Relaxed structures from a DFT study of the reaction SiCl2(g) → SiCl2* (addition to dangling bonds; the Si atom bridges the two sites) at two bonded surface atoms (bare Ge and bare Ge) on otherwise H-covered Si(110)

They can include metastable forms and reference structures, such as a clean host or a free molecule. Learned potentials proposed many of the starting structures, and made any amorphous part.

A slab (Ge2H22Si58), relaxed in r2SCAN+rVV10 with the first 24 atoms held:
82
Lattice="11.5311 0 0 0 10.8716 0 0 0 27.5" pbc="T T F"
H 0 0.499 6
H 3.844 0.499 6
H 7.687 0.499 6
H 1.922 3.578 6
H 5.766 3.578 6
H 9.609 3.578 6
H 0 5.934 6
H 3.844 5.934 6
H 7.687 5.934 6
H 1.922 9.014 6
H 5.766 9.014 6
H 9.609 9.014 6
Si 0 1.359 7.217
Si 3.844 1.359 7.217
Si 7.687 1.359 7.217
Si 1.922 2.718 7.217
Si 5.766 2.718 7.217
Si 9.609 2.718 7.217
Si 0 6.795 7.217
Si 3.844 6.795 7.217
Si 7.687 6.795 7.217
Si 1.922 8.154 7.217
Si 5.766 8.154 7.217
Si 9.609 8.154 7.217
Si 3.841 0.003 9.139
Si 1.924 4.071 9.132
Si 5.766 4.086 9.121
Si 9.615 4.08 9.13
Si 0.01 5.437 9.133
Si 3.839 5.437 9.129
Si 7.691 5.435 9.129
Si 1.92 9.516 9.131
Si 5.76 9.513 9.13
Si 9.608 9.511 9.13
Si 7.685 10.867 9.124
Si 11.529 10.87 9.129
Si 7.689 1.356 11.039
Si 5.759 2.709 11.028
Si 9.612 2.712 11.043
Si 3.831 6.801 11.044
Si 7.678 6.791 11.049
Si 9.612 8.136 11.038
Si 5.756 8.151 11.047
Si 0.003 1.353 11.05
Si 3.842 1.35 11.075
Si 1.923 2.715 11.053
Si 0.01 6.794 11.057
Si 1.926 8.18 11.066
Si 5.731 4.108 12.946
Si 7.71 10.821 12.922
Si 0.006 0.004 12.978
Si 3.897 0.061 13.049
Si 1.908 4.05 12.985
Si 9.599 4.07 12.96
Si 3.804 5.445 12.961
Si 7.684 5.427 12.97
Si 11.529 5.425 12.971
Si 1.954 9.549 12.998
Si 5.764 9.506 12.969
Si 9.64 9.485 12.955
Ge 5.547 2.344 14.536
Si 7.671 1.316 14.832
Si 11.497 1.384 14.879
Si 1.923 2.672 14.884
Si 9.562 2.703 14.865
Si 0.007 6.798 14.877
Si 3.842 6.804 14.877
Si 7.687 6.795 14.876
Si 5.769 8.14 14.88
Si 9.613 8.134 14.875
Si 1.924 8.152 14.891
Ge 3.69 1.056 15.351
H 7.62 0.444 16.043
H 11.485 0.499 16.085
H 1.836 3.584 16.069
H 9.527 3.565 16.085
H 0.013 5.931 16.095
H 3.853 5.909 16.076
H 7.683 5.911 16.083
H 1.908 8.998 16.123
H 5.777 9.007 16.097
H 9.605 9.018 16.081

A slab (Cl2Ge2H22Si59), relaxed in r2SCAN+rVV10 with the first 24 atoms held:
85
Lattice="11.5311 0 0 0 10.8716 0 0 0 27.5" pbc="T T F"
H 0 0.499 6
H 3.844 0.499 6
H 7.687 0.499 6
H 1.922 3.578 6
H 5.766 3.578 6
H 9.609 3.578 6
H 0 5.934 6
H 3.844 5.934 6
H 7.687 5.934 6
H 1.922 9.014 6
H 5.766 9.014 6
H 9.609 9.014 6
Si 0 1.359 7.217
Si 3.844 1.359 7.217
Si 7.687 1.359 7.217
Si 1.922 2.718 7.217
Si 5.766 2.718 7.217
Si 9.609 2.718 7.217
Si 0 6.795 7.217
Si 3.844 6.795 7.217
Si 7.687 6.795 7.217
Si 1.922 8.154 7.217
Si 5.766 8.154 7.217
Si 9.609 8.154 7.217
Si 0.001 0.003 9.129
Si 3.845 0.002 9.136
Si 7.684 0.005 9.13
Si 1.925 4.074 9.129
Si 5.764 4.07 9.139
Si 9.608 4.073 9.129
Si 3.846 5.432 9.129
Si 7.687 5.43 9.126
Si 11.529 5.427 9.124
Si 1.921 9.516 9.13
Si 5.766 9.515 9.13
Si 9.609 9.524 9.123
Si 1.92 2.714 11.05
Si 3.842 6.798 11.042
Si 7.702 6.805 11.03
Si 11.52 6.792 11.034
Si 1.912 8.141 11.036
Si 5.771 8.146 11.041
Si 9.614 8.166 11.035
Si 3.847 1.358 11.069
Si 7.685 1.36 11.052
Si 11.529 1.357 11.051
Si 5.769 2.727 11.08
Si 9.608 2.717 11.051
Si 1.91 4.106 12.943
Si 3.834 10.776 12.944
Si 7.691 0 12.967
Si 5.784 4.136 12.974
Si 9.606 4.07 12.974
Si 11.514 5.449 12.96
Si 3.842 5.454 12.967
Si 7.709 5.465 12.952
Si 1.891 9.473 12.968
Si 5.79 9.483 12.972
Si 9.607 9.506 12.967
Si 11.527 10.869 12.971
Ge 3.872 1.508 14.696
Si 7.69 1.345 14.881
Si 11.52 1.362 14.884
Si 9.598 2.698 14.888
Si 1.86 2.757 14.858
Si 3.843 6.8 14.89
Si 7.698 6.796 14.885
Si 11.522 6.794 14.887
Si 1.914 8.132 14.896
Si 5.774 8.13 14.894
Si 9.611 8.149 14.888
Ge 5.852 2.857 14.985
H 0.022 0.5 16.103
H 7.694 0.458 16.08
H 1.935 3.61 16.08
H 9.599 3.574 16.098
H 3.845 5.903 16.089
H 7.702 5.894 16.079
H 11.511 5.902 16.086
H 1.911 9.033 16.088
H 5.777 9.018 16.094
H 9.617 9.032 16.093
Cl 4.105 0.718 16.876
Si 4.986 3.135 17.327
Cl 6.735 2.561 18.344

A slab (Cl2Ge2H22Si59), relaxed in r2SCAN+rVV10 with the first 24 atoms held:
85
Lattice="11.5311 0 0 0 10.8716 0 0 0 27.5" pbc="T T F"
H 0 0.499 6
H 3.844 0.499 6
H 7.687 0.499 6
H 1.922 3.578 6
H 5.766 3.578 6
H 9.609 3.578 6
H 0 5.934 6
H 3.844 5.934 6
H 7.687 5.934 6
H 1.922 9.014 6
H 5.766 9.014 6
H 9.609 9.014 6
Si 0 1.359 7.217
Si 3.844 1.359 7.217
Si 7.687 1.359 7.217
Si 1.922 2.718 7.217
Si 5.766 2.718 7.217
Si 9.609 2.718 7.217
Si 0 6.795 7.217
Si 3.844 6.795 7.217
Si 7.687 6.795 7.217
Si 1.922 8.154 7.217
Si 5.766 8.154 7.217
Si 9.609 8.154 7.217
Si 0.002 0.003 9.126
Si 7.682 0.005 9.125
Si 1.927 4.072 9.124
Si 9.607 4.074 9.127
Si 0 5.423 9.12
Si 3.846 5.43 9.128
Si 7.683 5.429 9.129
Si 1.925 9.519 9.129
Si 5.762 9.518 9.128
Si 9.609 9.526 9.12
Si 3.847 0.011 9.151
Si 5.762 4.065 9.15
Si 0 1.358 11.046
Si 7.685 1.364 11.042
Si 1.924 2.713 11.041
Si 9.609 2.719 11.046
Si 3.844 6.797 11.039
Si 7.696 6.81 11.029
Si 11.523 6.791 11.023
Si 1.913 8.139 11.029
Si 5.765 8.152 11.039
Si 9.617 8.158 11.023
Si 3.844 1.351 11.106
Si 5.765 2.727 11.105
Si 1.909 4.105 12.926
Si 7.7 10.844 12.926
Si 9.609 4.085 12.96
Si 5.786 4.17 12.989
Si 3.83 5.465 12.974
Si 7.717 5.485 12.962
Si 11.521 5.454 12.951
Si 1.894 9.464 12.963
Si 5.779 9.484 12.974
Si 9.619 9.494 12.951
Si 3.824 10.781 12.994
Si 0.001 10.863 12.959
Si 7.731 1.314 14.826
Si 1.879 2.764 14.826
Ge 3.779 1.337 14.898
Si 0.003 1.373 14.856
Ge 5.837 2.748 14.896
Si 9.609 2.703 14.858
Si 3.839 6.809 14.898
Si 7.703 6.814 14.897
Si 11.522 6.791 14.884
Si 1.908 8.133 14.896
Si 5.772 8.139 14.898
Si 9.619 8.157 14.883
H 7.766 0.425 16.02
H 1.834 3.656 16.018
H 0.029 0.52 16.083
H 9.583 3.554 16.086
H 3.846 5.906 16.09
H 7.713 5.906 16.084
H 11.502 5.897 16.081
H 1.898 9.04 16.085
H 5.766 9.041 16.091
H 9.638 9.051 16.081
Si 4.81 2.044 16.906
Cl 5.896 0.823 18.145
Cl 3.727 3.282 18.13

A slab (Cl2Ge2H22Si59), relaxed in r2SCAN+rVV10 with the first 24 atoms held:
85
Lattice="11.5311 0 0 0 10.8716 0 0 0 27.5" pbc="T T F"
H 0 0.499 6
H 3.844 0.499 6
H 7.687 0.499 6
H 1.922 3.578 6
H 5.766 3.578 6
H 9.609 3.578 6
H 0 5.934 6
H 3.844 5.934 6
H 7.687 5.934 6
H 1.922 9.014 6
H 5.766 9.014 6
H 9.609 9.014 6
Si 0 1.359 7.217
Si 3.844 1.359 7.217
Si 7.687 1.359 7.217
Si 1.922 2.718 7.217
Si 5.766 2.718 7.217
Si 9.609 2.718 7.217
Si 0 6.795 7.217
Si 3.844 6.795 7.217
Si 7.687 6.795 7.217
Si 1.922 8.154 7.217
Si 5.766 8.154 7.217
Si 9.609 8.154 7.217
Si 0.001 0.004 9.129
Si 3.845 0.007 9.14
Si 7.685 0.003 9.129
Si 1.925 4.072 9.13
Si 5.764 4.075 9.136
Si 9.608 4.074 9.129
Si 0 5.425 9.124
Si 3.843 5.433 9.13
Si 7.688 5.432 9.13
Si 1.922 9.519 9.126
Si 5.764 9.516 9.129
Si 9.611 9.522 9.124
Si 7.69 1.363 11.05
Si 3.838 6.802 11.041
Si 7.697 6.807 11.036
Si 11.526 6.783 11.036
Si 1.908 8.144 11.03
Si 5.767 8.151 11.042
Si 9.62 8.156 11.033
Si 3.84 1.349 11.081
Si 0.002 1.36 11.051
Si 1.924 2.717 11.052
Si 5.762 2.719 11.069
Si 9.612 2.72 11.051
Si 5.776 4.172 12.944
Si 7.7 10.842 12.943
Si 0.004 0.007 12.974
Si 1.919 4.076 12.967
Si 9.614 4.079 12.97
Si 0.003 5.442 12.967
Si 3.82 5.466 12.972
Si 7.718 5.475 12.968
Si 1.9 9.483 12.952
Si 5.767 9.495 12.967
Si 9.627 9.499 12.96
Si 3.824 10.813 12.974
Ge 5.738 2.567 14.694
Si 7.75 1.318 14.858
Si 0.012 1.379 14.888
Si 1.92 2.731 14.881
Si 9.621 2.714 14.884
Si -0.001 6.8 14.888
Si 3.836 6.818 14.894
Si 7.695 6.817 14.896
Si 5.766 8.149 14.89
Si 1.912 8.152 14.885
Si 9.618 8.154 14.887
Ge 3.757 1.218 14.984
H 0.01 0.502 16.098
H 7.676 0.466 16.081
H 1.916 3.619 16.08
H 9.588 3.577 16.103
H 3.833 5.929 16.094
H 7.698 5.915 16.087
H 11.523 5.916 16.093
H 5.763 9.046 16.089
H 9.629 9.046 16.086
H 1.909 9.054 16.078
Cl 5.502 3.356 16.875
Si 4.625 0.94 17.325
Cl 2.875 1.515 18.341
